Relaxed structures: Pm-3m Ti3AlN(110) on P63/mmc Ru(0001)

3 cells of Ti3AlN(110) on 11 of Ru(0001), with [1-11] along [5-4-10]; the film is strained by +1.6% and −4.7% in the plane and +1.9% along its normal. The learned potential PET-MAD placed the film on the substrate, for up to three pairs of terminations. DFT then relaxed up to 6 Å on each side of the interface, with the rest of the substrate held and the rest of the film rigid, and the same atoms of each slab alone.

The interface (12 Al, 12 N, 66 Ru and 36 Ti atoms), relaxed in r2SCAN+rVV10:
126
Lattice="-1.3496 7.0126 0 -9.4471 -2.3375 0 0 0 38.4" pbc="T T F"
Ru -9.446 -0.78 7.696
Ru -6.747 -0.78 7.696
Ru -4.048 -0.78 7.696
Ru -8.097 1.557 7.696
Ru -5.398 1.557 7.696
Ru -2.698 1.557 7.696
Ru -9.446 3.895 7.696
Ru -6.747 3.895 7.696
Ru -4.048 3.895 7.696
Ru -1.349 3.895 7.696
Ru -2.698 6.232 7.696
Ru -8.097 -1.558 9.748
Ru -9.447 0.78 9.748
Ru -6.748 0.779 9.748
Ru -4.049 0.78 9.748
Ru -1.349 0.779 9.748
Ru -8.097 3.117 9.748
Ru -5.398 3.117 9.748
Ru -2.699 3.117 9.748
Ru -6.748 5.455 9.748
Ru -4.049 5.455 9.748
Ru -1.349 5.455 9.748
Ru -9.448 -0.78 11.899
Ru -6.749 -0.78 11.899
Ru -4.049 -0.78 11.899
Ru -8.098 1.557 11.899
Ru -5.399 1.557 11.899
Ru -2.7 1.557 11.899
Ru -9.448 3.895 11.899
Ru -6.749 3.895 11.899
Ru -4.049 3.895 11.899
Ru -1.35 3.895 11.899
Ru -2.7 6.232 11.899
Ru -8.093 -1.545 14.035
Ru -9.443 0.767 14.038
Ru -6.745 0.787 14.038
Ru -4.064 0.775 14.05
Ru -1.353 0.782 14.033
Ru -8.103 3.102 14.044
Ru -5.396 3.123 14.03
Ru -2.704 3.116 14.032
Ru -6.758 5.442 14.044
Ru -4.047 5.468 14.013
Ru -1.344 5.456 14.025
Ru -4.046 -0.794 16.144
Ru -6.761 -0.746 16.145
Ru -2.698 1.551 16.122
Ru -9.441 3.924 16.112
Ru -4.097 3.906 16.118
Ru -1.324 3.904 16.105
Ru -2.693 6.229 16.133
Ru -9.445 -0.804 16.223
Ru -8.099 1.509 16.215
Ru -5.427 1.621 16.158
Ru -6.727 3.853 16.163
Ru -4.088 0.813 18.233
Ru -2.728 3.176 18.156
Ru -6.77 5.417 18.203
Ru -4.026 5.415 18.233
Ru -1.314 5.494 18.235
Ru -9.62 0.703 18.328
Ru -1.422 0.687 18.335
Ru -8.165 3.068 18.25
Ru -7.99 -1.565 18.355
Ru -6.643 0.756 18.371
Ru -5.216 3.142 18.945
Ti -4.123 -0.843 20.143
Ti -8.197 0.984 20.188
Ti -2.913 1.847 20.199
Ti -9.399 -1.757 20.299
Ti -7.111 3.756 20.284
Ti -2.231 4.754 20.292
Ti -5.617 1.523 21.129
Al -6.897 -1.192 21.602
N -3.883 0.679 21.62
N -7.424 2.26 21.653
Al -4.549 4.09 21.653
N -1.662 6.13 21.705
Ti -9.268 3.069 21.826
Al -0.925 2.674 21.873
Ti -2.154 -0.233 21.98
Ti -4.65 -0.614 23.099
Ti -7.925 0.86 23.147
Ti -3.401 2.038 23.199
Ti -6.86 3.581 23.175
Ti -2.128 4.752 23.235
Ti -9.201 -1.888 23.287
Ti -4.54 4.279 24.615
N -6.349 5.025 24.624
Ti -6.824 -1.264 24.688
N -8.587 -0.413 24.657
Al -2.109 -0.061 24.692
Al -5.677 1.501 24.699
Ti -0.959 2.642 24.708
Al -9.247 3.047 24.661
N -2.768 3.427 24.671
Ti -9.156 -1.793 26.143
Ti -3.308 2.103 26.143
Ti -6.907 3.662 26.143
Ti -4.434 -0.62 26.15
Ti -8.033 0.938 26.15
Ti -2.185 4.834 26.15
Al -6.796 -1.203 27.616
Ti -2.077 -0.037 27.581
N -3.873 0.748 27.629
Ti -5.676 1.522 27.581
N -7.472 2.306 27.629
Al -0.948 2.693 27.616
Ti -9.274 3.08 27.581
Al -4.546 4.251 27.616
N -1.624 6.202 27.629
Ti -9.167 -1.833 29.161
Ti -4.428 -0.574 29.159
Ti -8.027 0.984 29.159
Ti -3.319 2.063 29.161
Ti -6.918 3.622 29.161
Ti -2.179 4.88 29.159
N -8.589 -0.425 30.453
Al -2.075 -0.032 30.453
Al -5.673 1.526 30.453
Al -9.272 3.085 30.453
N -2.741 3.471 30.453
N -6.34 5.029 30.453
Ti -6.794 -1.206 30.733
Ti -0.946 2.69 30.733
Ti -4.545 4.249 30.733

The strained slab of Pm-3m Ti3AlN(110) alone (12 Al, 12 N and 36 Ti atoms), relaxed in r2SCAN+rVV10:
60
Lattice="-1.3496 7.0126 0 -9.4471 -2.3375 0 0 0 24" pbc="T T F"
Ti -9.198 -1.836 6.824
Ti -4.409 -0.663 6.827
Ti -8.008 0.896 6.827
Ti -3.35 2.06 6.824
Ti -6.949 3.619 6.824
Ti -2.16 4.792 6.827
Al -6.803 -1.25 8.131
Al -0.955 2.646 8.131
Al -4.554 4.204 8.131
N -3.88 0.698 8.177
N -7.479 2.257 8.177
N -1.63 6.152 8.177
Ti -2.08 -0.079 8.317
Ti -5.678 1.479 8.317
Ti -9.277 3.037 8.317
Ti -9.173 -1.837 9.677
Ti -4.433 -0.663 9.679
Ti -8.032 0.895 9.679
Ti -3.325 2.059 9.677
Ti -6.923 3.617 9.677
Ti -2.184 4.791 9.679
N -8.603 -0.473 11.145
Al -2.081 -0.084 11.147
Al -5.68 1.475 11.147
Al -9.278 3.033 11.147
N -2.755 3.423 11.145
N -6.354 4.982 11.145
Ti -6.804 -1.254 11.153
Ti -0.956 2.642 11.153
Ti -4.555 4.201 11.153
Ti -9.165 -1.843 12.626
Ti -4.443 -0.671 12.633
Ti -8.042 0.888 12.633
Ti -3.317 2.052 12.626
Ti -6.916 3.611 12.626
Ti -2.194 4.783 12.633
Al -6.805 -1.254 14.099
Ti -2.086 -0.087 14.064
N -3.883 0.697 14.112
Ti -5.685 1.471 14.064
N -7.482 2.256 14.112
Al -0.957 2.642 14.099
Ti -9.284 3.029 14.064
Al -4.556 4.2 14.099
N -1.633 6.152 14.112
Ti -9.176 -1.883 15.644
Ti -4.437 -0.625 15.642
Ti -8.036 0.933 15.642
Ti -3.328 2.013 15.644
Ti -6.927 3.571 15.644
Ti -2.188 4.829 15.642
N -8.598 -0.475 16.936
Al -2.084 -0.083 16.936
Al -5.683 1.476 16.936
Al -9.282 3.034 16.936
N -2.75 3.42 16.936
N -6.349 4.979 16.936
Ti -6.803 -1.256 17.216
Ti -0.955 2.639 17.216
Ti -4.554 4.198 17.216

The interface (12 Al, 12 N, 66 Ru and 36 Ti atoms), relaxed in r2SCAN+rVV10:
126
Lattice="-1.3496 7.0126 0 -9.4471 -2.3375 0 0 0 38.4" pbc="T T F"
Ru -9.446 -0.78 7.46
Ru -6.747 -0.78 7.46
Ru -4.048 -0.78 7.46
Ru -8.097 1.557 7.46
Ru -5.398 1.557 7.46
Ru -2.698 1.557 7.46
Ru -9.446 3.895 7.46
Ru -6.747 3.895 7.46
Ru -4.048 3.895 7.46
Ru -1.349 3.895 7.46
Ru -2.698 6.232 7.46
Ru -8.097 -1.558 9.512
Ru -9.447 0.78 9.512
Ru -6.748 0.779 9.512
Ru -4.049 0.78 9.512
Ru -1.349 0.779 9.512
Ru -8.097 3.117 9.512
Ru -5.398 3.117 9.512
Ru -2.699 3.117 9.512
Ru -6.748 5.455 9.512
Ru -4.049 5.455 9.512
Ru -1.349 5.455 9.512
Ru -9.448 -0.78 11.664
Ru -6.749 -0.78 11.664
Ru -4.049 -0.78 11.664
Ru -8.098 1.557 11.664
Ru -5.399 1.557 11.664
Ru -2.7 1.557 11.664
Ru -9.448 3.895 11.664
Ru -6.749 3.895 11.664
Ru -4.049 3.895 11.664
Ru -1.35 3.895 11.664
Ru -2.7 6.232 11.664
Ru -8.102 -1.547 13.798
Ru -9.455 0.783 13.782
Ru -6.757 0.78 13.79
Ru -4.055 0.766 13.822
Ru -1.357 0.766 13.801
Ru -8.09 3.113 13.81
Ru -5.396 3.121 13.823
Ru -2.713 3.114 13.8
Ru -6.757 5.44 13.8
Ru -4.053 5.453 13.791
Ru -1.373 5.452 13.807
Ru -9.49 -0.763 15.867
Ru -6.692 -0.771 15.895
Ru -4.051 -0.845 15.92
Ru -8.117 1.53 15.91
Ru -5.428 1.575 15.921
Ru -2.685 1.562 15.928
Ru -9.463 3.909 15.882
Ru -4.037 3.922 15.919
Ru -1.319 3.868 15.889
Ru -6.738 3.9 15.971
Ru -2.742 6.25 15.977
Ru -8.086 -1.368 17.878
Ru -4.143 0.678 17.937
Ru -6.722 0.804 18.015
Ru -8.2 3.062 17.992
Ru -2.645 3.247 18.006
Ru -1.361 5.418 17.973
Ru -5.178 3.026 18.101
Ru -4.05 5.428 18.123
Ru -9.488 0.748 18.196
Ru -1.2 0.694 18.174
Ru -6.804 5.481 18.178
Ti -2.824 1.478 19.76
Ti -6.652 3.222 19.838
Ti -9.635 4.408 19.794
Ti -8.962 1.886 20.405
Ti -5.301 0.617 20.491
Ti -2.943 6.065 20.481
Al -4.14 3.537 20.837
Al -0.427 1.747 20.905
N -3.368 0.017 21.084
N -7.044 1.599 21.069
N -1.086 5.379 21.072
Al -7.598 5.173 21.224
Ti -1.789 3.941 22.249
Ti -7.589 0.11 22.327
Ti -5.256 5.551 22.323
Ti -2.862 1.302 22.531
Ti -6.44 2.875 22.548
Ti -10.017 4.391 22.527
N -8.103 -1.158 23.926
Al -5.196 0.769 23.948
Ti -0.447 1.975 23.914
N -2.249 2.74 23.905
N -5.835 4.312 23.927
Al -2.926 6.213 23.948
Al -8.791 2.321 23.979
Ti -4.042 3.523 23.96
Ti -7.648 5.067 23.993
Ti -7.534 0.221 25.417
Ti -2.811 1.39 25.416
Ti -6.41 2.948 25.416
Ti -1.686 4.117 25.417
Ti -10.009 4.507 25.416
Ti -5.285 5.675 25.417
N -3.372 0.027 26.886
Ti -5.182 0.783 26.868
N -6.971 1.585 26.886
Al -0.472 1.925 26.887
Ti -8.781 2.341 26.868
Al -4.071 3.483 26.887
Al -7.67 5.042 26.887
N -1.122 5.481 26.886
Ti -2.933 6.237 26.868
Ti -7.572 0.123 28.273
Ti -1.724 4.019 28.273
Ti -5.323 5.577 28.273
Ti -2.849 1.279 28.498
Ti -6.448 2.837 28.498
Ti -10.046 4.396 28.498
Al -5.221 0.673 29.708
Al -8.82 2.231 29.708
Al -2.971 6.127 29.708
Ti -0.497 1.87 29.816
Ti -4.096 3.429 29.816
Ti -7.695 4.987 29.816
N -8.126 -1.205 29.91
N -2.278 2.691 29.91
N -5.877 4.249 29.91
Ti -7.521 0.258 30.987
Ti -1.672 4.154 30.987
Ti -5.271 5.712 30.987

The strained slab of Pm-3m Ti3AlN(110) alone (12 Al, 12 N and 36 Ti atoms), relaxed in r2SCAN+rVV10:
60
Lattice="-1.3496 7.0126 0 -9.4471 -2.3375 0 0 0 25.6" pbc="T T F"
Ti -2.83 1.321 7.212
Ti -6.43 2.88 7.212
Ti -10.029 4.438 7.212
N -3.437 -0.145 8.287
N -7.036 1.413 8.287
N -1.187 5.309 8.287
Ti -5.255 0.593 8.39
Ti -8.854 2.151 8.389
Ti -3.007 6.045 8.389
Al -0.536 1.728 8.48
Al -4.135 3.286 8.48
Al -7.734 4.845 8.48
Ti -7.606 0.024 9.713
Ti -1.758 3.919 9.713
Ti -5.357 5.478 9.713
Ti -2.886 1.187 9.94
Ti -6.486 2.746 9.94
Ti -10.085 4.305 9.94
N -8.127 -1.229 11.307
Al -5.223 0.673 11.293
Ti -0.478 1.888 11.343
Al -8.822 2.231 11.292
N -2.279 2.666 11.307
Ti -4.077 3.446 11.343
N -5.877 4.225 11.307
Ti -7.676 5.005 11.343
Al -2.974 6.127 11.292
Ti -7.558 0.158 12.8
Ti -2.835 1.327 12.799
Ti -6.434 2.886 12.799
Ti -1.709 4.054 12.8
Ti -10.032 4.444 12.799
Ti -5.308 5.612 12.8
N -3.395 -0.036 14.269
Ti -5.205 0.72 14.251
N -6.994 1.523 14.269
Al -0.496 1.862 14.271
Ti -8.804 2.278 14.251
Al -4.095 3.42 14.271
Al -7.693 4.979 14.271
N -1.145 5.419 14.269
Ti -2.956 6.174 14.251
Ti -7.596 0.06 15.656
Ti -1.747 3.956 15.656
Ti -5.346 5.515 15.656
Ti -2.872 1.216 15.881
Ti -6.471 2.775 15.881
Ti -10.07 4.333 15.881
Al -5.244 0.61 17.092
Al -8.843 2.168 17.092
Al -2.995 6.064 17.092
Ti -0.52 1.808 17.199
Ti -4.119 3.366 17.199
Ti -7.718 4.924 17.199
N -8.15 -1.268 17.293
N -2.301 2.628 17.293
N -5.9 4.186 17.293
Ti -7.544 0.195 18.37
Ti -1.696 4.091 18.37
Ti -5.295 5.649 18.37

The interface (12 Al, 12 N, 66 Ru and 36 Ti atoms), relaxed in r2SCAN+rVV10:
126
Lattice="-1.3496 7.0126 0 -9.4471 -2.3375 0 0 0 35.84" pbc="T T F"
Ru -9.446 -0.78 6.511
Ru -6.747 -0.78 6.511
Ru -4.048 -0.78 6.511
Ru -8.097 1.557 6.511
Ru -5.398 1.557 6.511
Ru -2.698 1.557 6.511
Ru -9.446 3.895 6.511
Ru -6.747 3.895 6.511
Ru -4.048 3.895 6.511
Ru -1.349 3.895 6.511
Ru -2.698 6.232 6.511
Ru -8.097 -1.558 8.563
Ru -9.447 0.78 8.563
Ru -6.748 0.779 8.563
Ru -4.049 0.78 8.563
Ru -1.349 0.779 8.563
Ru -8.097 3.117 8.563
Ru -5.398 3.117 8.563
Ru -2.699 3.117 8.563
Ru -6.748 5.455 8.563
Ru -4.049 5.455 8.563
Ru -1.349 5.455 8.563
Ru -9.448 -0.78 10.714
Ru -6.749 -0.78 10.714
Ru -4.049 -0.78 10.714
Ru -8.098 1.557 10.714
Ru -5.399 1.557 10.714
Ru -2.7 1.557 10.714
Ru -9.448 3.895 10.714
Ru -6.749 3.895 10.714
Ru -4.049 3.895 10.714
Ru -1.35 3.895 10.714
Ru -2.7 6.232 10.714
Ru -9.435 0.776 12.84
Ru -4.044 0.762 12.847
Ru -1.345 0.777 12.835
Ru -8.084 3.113 12.846
Ru -5.406 3.125 12.847
Ru -1.357 5.453 12.847
Ru -8.105 -1.552 12.858
Ru -6.753 0.792 12.86
Ru -2.704 3.097 12.855
Ru -6.742 5.443 12.861
Ru -4.052 5.461 12.853
Ru -6.733 -0.763 14.947
Ru -5.366 1.572 14.929
Ru -9.423 3.884 14.91
Ru -1.351 3.875 14.941
Ru -9.476 -0.764 14.996
Ru -4.058 -0.82 15.029
Ru -2.688 1.501 14.985
Ru -8.112 1.566 15.021
Ru -4.039 3.909 14.959
Ru -2.703 6.242 14.973
Ru -6.753 3.905 15.056
Ru -8.129 -1.57 16.963
Ru -6.723 0.881 17.006
Ru -2.752 2.999 17.012
Ru -5.343 3.115 17.049
Ru -1.306 5.486 16.962
Ru -4.077 0.725 17.053
Ru -1.304 0.724 17.142
Ru -9.425 0.756 17.114
Ru -8.131 3.124 17.142
Ru -3.875 5.327 17.138
Ru -6.864 5.463 17.201
Ti -7.66 -0.078 19.009
Ti -1.769 4.038 18.977
Al -10.087 4.312 19.146
Ti -5.337 5.701 19.104
N -9.432 0.818 19.244
Al -2.893 1.342 19.158
Al -6.576 2.735 19.159
N -3.558 4.859 19.276
N -5.865 -0.784 19.362
Ti -5.3 0.735 20.534
Ti -4.217 3.394 20.493
Ti -0.578 1.788 20.565
Ti -8.854 2.191 20.588
Ti -7.718 4.818 20.603
Ti -2.981 6.178 20.613
Ti -2.928 1.246 22.011
Ti -10.1 4.372 22.049
Al -7.632 0.059 22.102
N -1.108 0.489 22.098
N -4.705 2.049 22.059
Ti -6.513 2.775 22.088
N -8.322 3.539 22.096
Al -1.793 3.977 22.084
Al -5.38 5.53 22.1
Ti -5.255 0.657 23.547
Ti -4.129 3.381 23.547
Ti -0.565 1.851 23.55
Ti -8.885 2.223 23.579
Ti -7.748 4.94 23.551
Ti -3.023 6.126 23.562
N -5.836 -0.703 25.037
Ti -7.637 0.074 25.032
N -9.435 0.855 25.037
Al -2.911 1.245 25.024
Al -6.51 2.803 25.024
Ti -1.789 3.97 25.032
Al -10.108 4.362 25.024
N -3.587 4.751 25.037
Ti -5.388 5.528 25.032
Ti -5.273 0.659 26.51
Ti -0.548 1.83 26.506
Ti -8.872 2.217 26.51
Ti -4.147 3.388 26.506
Ti -7.746 4.946 26.506
Ti -3.024 6.113 26.51
Al -7.634 0.079 28.044
N -1.115 0.472 27.961
Ti -2.914 1.249 27.968
N -4.714 2.03 27.961
Ti -6.513 2.807 27.968
N -8.313 3.588 27.961
Al -1.786 3.975 28.044
Ti -10.112 4.365 27.968
Al -5.385 5.533 28.044
Ti -5.246 0.709 29.406
Ti -0.572 1.788 29.409
Ti -8.845 2.267 29.406
Ti -4.17 3.347 29.409
Ti -7.769 4.905 29.409
Ti -2.997 6.163 29.406

The strained slab of Pm-3m Ti3AlN(110) alone (12 Al, 12 N and 36 Ti atoms), relaxed in r2SCAN+rVV10:
60
Lattice="-1.3496 7.0126 0 -9.4471 -2.3375 0 0 0 24" pbc="T T F"
Ti -7.629 0.05 6.768
Ti -1.781 3.947 6.767
Ti -5.379 5.506 6.767
N -5.829 -0.728 6.985
N -9.428 0.83 6.984
N -3.579 4.726 6.984
Al -2.905 1.221 7.086
Al -6.504 2.779 7.086
Al -10.102 4.338 7.086
Ti -5.259 0.664 8.345
Ti -0.552 1.778 8.346
Ti -8.858 2.222 8.345
Ti -4.152 3.337 8.346
Ti -7.748 4.893 8.346
Ti -3.01 6.118 8.344
Al -7.629 0.051 9.846
Al -1.781 3.947 9.846
Al -5.379 5.506 9.846
N -1.106 0.441 9.873
Ti -2.906 1.22 9.927
N -4.705 2 9.873
Ti -6.505 2.777 9.928
N -8.304 3.558 9.873
Ti -10.104 4.337 9.927
Ti -5.27 0.63 11.363
Ti -0.54 1.806 11.366
Ti -8.871 2.19 11.364
Ti -4.139 3.364 11.367
Ti -7.737 4.922 11.366
Ti -3.022 6.085 11.363
N -5.83 -0.726 12.845
Ti -7.63 0.051 12.84
N -9.429 0.833 12.845
Al -2.904 1.222 12.832
Al -6.503 2.781 12.832
Ti -1.782 3.947 12.84
Al -10.102 4.339 12.832
N -3.581 4.728 12.845
Ti -5.381 5.506 12.84
Ti -5.267 0.636 14.318
Ti -0.541 1.807 14.315
Ti -8.866 2.195 14.318
Ti -4.14 3.365 14.315
Ti -7.739 4.924 14.315
Ti -3.017 6.09 14.318
N -1.109 0.449 15.77
Ti -2.908 1.226 15.776
N -4.707 2.007 15.77
Ti -6.507 2.784 15.776
N -8.306 3.566 15.77
Ti -10.106 4.343 15.776
Al -7.628 0.057 15.852
Al -1.78 3.952 15.852
Al -5.378 5.511 15.852
Ti -5.24 0.686 17.215
Ti -0.565 1.766 17.218
Ti -8.839 2.245 17.215
Ti -4.164 3.324 17.218
Ti -7.763 4.882 17.218
Ti -2.99 6.141 17.215
